Relaxed crystal structures

KCoF3 (P4/mmm), relaxed in PBE:
{"group": "P4/mmm", "cell": {"a": 4.049, "c": 4.236}, "sites": [["K", "1d", 0.5, 0.5, 0.5], ["Co", "1a", 0, 0, 0], ["F", "2f", 0, 0.5, 0], ["F", "1b", 0, 0, 0.5]]}

KCoF3 (P4/mmm), relaxed in PBE:
{"group": "P4/mmm", "cell": {"a": 4.165, "c": 3.984}, "sites": [["K", "1a", 0, 0, 0], ["Co", "1d", 0.5, 0.5, 0.5], ["F", "1c", 0.5, 0.5, 0], ["F", "2e", 0, 0.5, 0.5]]}

NaCoF3 (Pnma), relaxed in PBE:
{"group": "Pnma", "cell": {"a": 5.677, "b": 7.878, "c": 5.46}, "sites": [["Na", "4c", 0.058, 0.25, 0.9826], ["Co", "4b", 0, 0, 0.5], ["F", "4c", 0.4615, 0.25, 0.103], ["F", "8d", 0.2975, 0.0551, 0.6978]]}

LiCoF4 (P21/c), relaxed in PBE:
{"group": "P2_1/c", "cell": {"a": 5.538, "b": 4.755, "c": 5.663, "beta": 114.91}, "sites": [["Co", "2a", 0, 0, 0], ["Li", "2d", 0.5, 0, 0.5], ["F", "4e", 0.8555, 0.2902, 0.1625], ["F", "4e", 0.3239, 0.1806, 0.1318]]}

K2NiCoF6 (P4/mmm), relaxed in PBE:
{"group": "P4/mmm", "cell": {"a": 4.085, "c": 8.179}, "sites": [["K", "2g", 0, 0, 0.2464], ["Ni", "1c", 0.5, 0.5, 0], ["Co", "1d", 0.5, 0.5, 0.5], ["F", "2e", 0, 0.5, 0.5], ["F", "2f", 0, 0.5, 0], ["F", "2h", 0.5, 0.5, 0.2478]]}

CoFeF6 (P21/c), relaxed in PBE:
{"group": "P2_1/c", "cell": {"a": 7.613, "b": 5.343, "c": 5.42, "beta": 88.06}, "sites": [["Co", "2c", 0, 0.5, 0], ["Fe", "2d", 0.5, 0.5, 0], ["F", "4e", 0.2512, 0.0719, 0.5023], ["F", "4e", 0.0339, 0.7849, 0.2319], ["F", "4e", 0.4637, 0.7116, 0.2891]]}

K2CoPdF6 (P21/m), relaxed in PBE:
{"group": "P2_1/m", "cell": {"a": 5.935, "b": 8.493, "c": 5.944, "beta": 89.86}, "sites": [["Co", "2c", 0, 0, 0.5], ["Pd", "2b", 0.5, 0, 0], ["K", "2e", 0.007, 0.25, 0.9999], ["K", "2e", 0.5097, 0.25, 0.5032], ["F", "2e", 0.4889, 0.25, 0.0287], ["F", "2e", 1.0056, 0.25, 0.4766], ["F", "4f", 0.255, 0.0086, 0.7181], ["F", "4f", 0.7816, 0.0181, 0.7547]]}

Ag2NiCoF6 (P21/c), relaxed in PBE:
{"group": "P2_1/c", "cell": {"a": 7.989, "b": 5.675, "c": 5.676, "beta": 90.23}, "sites": [["Co", "2c", 0, 0.5, 0], ["Ni", "2d", 0.5, 0.5, 0], ["Ag", "4e", 0.2535, 0.9931, 0.0292], ["F", "4e", 0.2522, 0.0773, 0.4851], ["F", "4e", 0.0408, 0.7141, 0.2857], ["F", "4e", 0.4607, 0.7209, 0.2786]]}
